Relaxed structures from a DFT study of the Σ25 (710)[001] symmetric tilt grain boundary in bcc Mo

They can include metastable forms and reference structures, such as a clean host or a free molecule. Learned potentials proposed many of the starting structures, and made any amorphous part.

One form of the boundary (Mo56), relaxed in r2SCAN:
{"group": "P2_1/m", "cell": {"a": 3.151, "b": 25.302, "c": 11.251, "beta": 98.05}, "sites": [["Mo", "2c", 0, 0, 0.5], ["Mo", "2e", 0.0352, 0.25, 0.5706], ["Mo", "2e", 0.1044, 0.75, 0.7086], ["Mo", "2e", 0.1795, 0.25, 0.8592], ["Mo", "4f", 0.0215, 0.1243, 0.543], ["Mo", "4f", 0.1205, 0.6329, 0.7409], ["Mo", "4f", 0.1403, 0.5131, 0.7807], ["Mo", "4f", 0.1592, 0.1115, 0.8185], ["Mo", "4f", 0.2647, 0.6617, 0.0293], ["Mo", "4f", 0.2803, 0.5377, 0.0605], ["Mo", "4f", 0.2987, 0.084, 0.0974], ["Mo", "4f", 0.3158, 0.1995, 0.1318], ["Mo", "4f", 0.399, 0.6857, 0.2978], ["Mo", "4f", 0.4193, 0.5569, 0.3385], ["Mo", "4f", 0.4401, 0.0671, 0.3802], ["Mo", "4f", 0.46, 0.1885, 0.4202]]}

One form of the boundary (Mo54), relaxed in r2SCAN:
{"group": "P2_1/c", "cell": {"a": 3.151, "b": 24.43, "c": 11.251, "beta": 98.05}, "sites": [["Mo", "2a", 0, 0, 0], ["Mo", "4e", 0.0427, 0.1243, 0.0401], ["Mo", "4e", 0.0669, 0.2318, 0.3371], ["Mo", "4e", 0.1031, 0.6506, 0.7408], ["Mo", "4e", 0.1349, 0.5217, 0.7811], ["Mo", "4e", 0.1446, 0.1055, 0.3211], ["Mo", "4e", 0.2512, 0.2283, 0.6196], ["Mo", "4e", 0.2842, 0.5358, 0.0587], ["Mo", "4e", 0.2919, 0.095, 0.6001], ["Mo", "4e", 0.3025, 0.6656, 0.0245], ["Mo", "4e", 0.4077, 0.6747, 0.3057], ["Mo", "4e", 0.4195, 0.5506, 0.3392], ["Mo", "4e", 0.4343, 0.7003, 0.5596], ["Mo", "4e", 0.4551, 0.0752, 0.8783]]}

One form of the boundary (Mo54), relaxed in r2SCAN:
{"group": "P2_1/c", "cell": {"a": 3.151, "b": 24.43, "c": 11.251, "beta": 98.05}, "sites": [["Mo", "2a", 0, 0, 0], ["Mo", "4e", 0.0426, 0.1243, 0.0401], ["Mo", "4e", 0.0668, 0.2318, 0.3371], ["Mo", "4e", 0.103, 0.6506, 0.7408], ["Mo", "4e", 0.1349, 0.5217, 0.7811], ["Mo", "4e", 0.1445, 0.1055, 0.3211], ["Mo", "4e", 0.2518, 0.2282, 0.6197], ["Mo", "4e", 0.2842, 0.5359, 0.0587], ["Mo", "4e", 0.292, 0.095, 0.6001], ["Mo", "4e", 0.3024, 0.6656, 0.0244], ["Mo", "4e", 0.4078, 0.6747, 0.3057], ["Mo", "4e", 0.4196, 0.5506, 0.3392], ["Mo", "4e", 0.4345, 0.7003, 0.5596], ["Mo", "4e", 0.4551, 0.0752, 0.8783]]}

The cleaved cell (Mo56), relaxed in r2SCAN:
56
Lattice="3.1508 0 0 -1.5754 11.1397 0 0 0 38.302" pbc="T T F"
Mo 2.364 3.272 7.03
Mo -0.787 6.363 7.424
Mo -0.787 9.579 7.856
Mo 0.789 1.647 8.152
Mo 0.789 4.697 8.598
Mo 0.789 7.796 8.961
Mo 0.789 10.895 9.411
Mo 2.364 2.875 9.972
Mo -0.787 6.003 10.428
Mo -0.787 9.14 10.811
Mo 0.789 1.103 11.27
Mo 0.789 4.22 11.741
Mo 0.789 7.351 12.104
Mo 0.789 10.48 12.566
Mo 2.364 2.446 13.096
Mo 2.364 5.549 13.523
Mo -0.787 8.702 13.875
Mo 0.789 0.69 14.413
Mo 0.789 3.771 14.898
Mo 0.789 6.899 15.204
Mo 0.789 10.063 15.628
Mo 2.364 2.022 16.283
Mo 2.364 5.079 16.647
Mo -0.787 8.261 16.881
Mo 0.789 0.338 17.562
Mo 0.789 3.315 18.172
Mo 0.789 6.452 18.263
Mo 0.789 9.686 18.552
Mo 2.364 1.566 19.834
Mo 2.364 4.772 19.824
Mo -0.787 7.886 19.825
Mo 0.789 9.674 21.1
Mo 0.789 3.302 21.438
Mo 0.789 6.444 21.367
Mo 0.789 0.324 22.065
Mo -0.787 8.24 22.779
Mo 2.364 5.076 23.009
Mo 2.364 2.017 23.357
Mo 0.789 10.055 24.013
Mo 0.789 6.888 24.42
Mo 0.789 3.758 24.709
Mo 0.789 0.676 25.208
Mo -0.787 8.688 25.788
Mo 2.364 5.552 26.16
Mo 2.364 2.446 26.541
Mo 0.789 10.47 27.07
Mo 0.789 7.342 27.494
Mo 0.789 4.213 27.848
Mo 0.789 1.102 28.327
Mo -0.787 9.108 28.915
Mo -0.787 6.001 29.319
Mo 2.364 2.914 29.696
Mo 0.789 11.009 30.169
Mo 0.789 7.787 30.447
Mo 0.789 4.594 30.854
Mo 0.789 1.49 31.272

The cleaved cell (Mo56), relaxed in r2SCAN:
56
Lattice="3.1508 0 0 -1.5754 11.1397 0 0 0 38.302" pbc="T T F"
Mo 0.817 4.641 6.849
Mo 0.817 10.908 7.628
Mo 2.392 2.93 7.934
Mo -0.759 5.984 8.33
Mo -0.759 9.231 8.708
Mo 0.817 1.137 9.219
Mo 0.817 4.228 9.713
Mo 0.817 7.375 10.005
Mo 0.817 10.488 10.541
Mo 2.392 2.45 11.053
Mo -0.759 5.583 11.432
Mo -0.759 8.7 11.786
Mo 0.817 0.694 12.383
Mo 0.817 3.783 12.842
Mo 0.817 6.905 13.144
Mo 0.817 10.072 13.571
Mo 2.392 2.037 14.229
Mo 2.392 5.097 14.568
Mo -0.759 8.26 14.792
Mo 0.817 0.349 15.522
Mo 0.817 3.329 16.113
Mo 0.817 6.46 16.197
Mo 0.817 9.687 16.47
Mo 2.392 4.795 17.749
Mo -0.759 7.899 17.747
Mo 2.392 1.593 17.761
Mo 0.817 9.687 19.015
Mo 0.817 6.455 19.297
Mo 0.817 3.318 19.384
Mo 0.817 0.341 19.998
Mo -0.759 8.265 20.692
Mo 2.392 5.094 20.929
Mo 2.392 2.035 21.278
Mo 0.817 10.067 21.923
Mo 0.817 6.897 22.353
Mo 0.817 3.776 22.669
Mo 0.817 0.697 23.151
Mo -0.759 8.711 23.701
Mo -0.759 5.57 24.075
Mo 2.392 2.464 24.465
Mo 0.817 10.491 24.96
Mo 0.817 7.35 25.434
Mo 0.817 4.229 25.838
Mo 0.817 1.131 26.303
Mo -0.759 9.151 26.775
Mo -0.759 6.012 27.2
Mo 2.392 2.904 27.593
Mo 0.817 10.928 28.037
Mo 0.817 7.79 28.52
Mo 0.817 4.661 29.015
Mo 0.817 1.572 29.462
Mo -0.759 9.623 29.897
Mo -0.759 6.558 30.326
Mo 2.392 3.354 30.561
Mo 2.392 0.174 31.029
Mo 0.817 8.165 31.453
